Relaxed structures from a DFT study of gaseous ZnMe(Me-amd); name: (N,N'-dimethylacetamidinato)(methyl)zinc

They can include metastable forms and fragments. An ion may have rearranged or come apart. Learned potentials proposed many of the starting structures.

The neutral form of ZnMe(Me-amd) (5 C, 12 H, 2 N and 1 Zn atoms, singlet), relaxed in ωB97X-D3(BJ):
20
pbc="F F F"
Zn 1.294 -0.605 -0.831
C 2.806 -1.333 -1.833
H 2.525 -2.272 -2.339
H 3.665 -1.553 -1.179
H 3.147 -0.632 -2.612
C -1.535 0.894 -1.788
N -0.525 0.328 -0.923
C -0.626 0.299 0.399
C -1.789 0.84 1.187
N 0.426 -0.268 0.981
C 0.534 -0.407 2.414
H -1.704 1.972 -1.604
H -1.206 0.793 -2.832
H -2.511 0.38 -1.704
H -2.57 1.26 0.542
H -1.439 1.623 1.877
H -2.229 0.039 1.801
H 0.524 0.566 2.941
H 1.487 -0.898 2.657
H -0.274 -1.027 2.847

The cation of ZnMe(Me-amd) (5 C, 12 H, 2 N and 1 Zn atoms, charge +1, doublet), relaxed in ωB97X-D3(BJ):
20
pbc="F F F"
Zn 1.359 -0.638 -0.875
C 2.855 -1.353 -1.86
H 2.567 -2.29 -2.362
H 3.701 -1.564 -1.189
H 3.187 -0.639 -2.628
C -1.525 0.881 -1.792
N -0.54 0.33 -0.891
C -0.685 0.327 0.436
C -1.838 0.868 1.217
N 0.393 -0.253 0.977
C 0.543 -0.41 2.403
H -1.69 1.95 -1.577
H -1.176 0.769 -2.825
H -2.489 0.356 -1.676
H -2.608 1.306 0.571
H -1.486 1.64 1.919
H -2.295 0.064 1.815
H 0.528 0.575 2.901
H 1.492 -0.914 2.621
H -0.292 -1.004 2.814
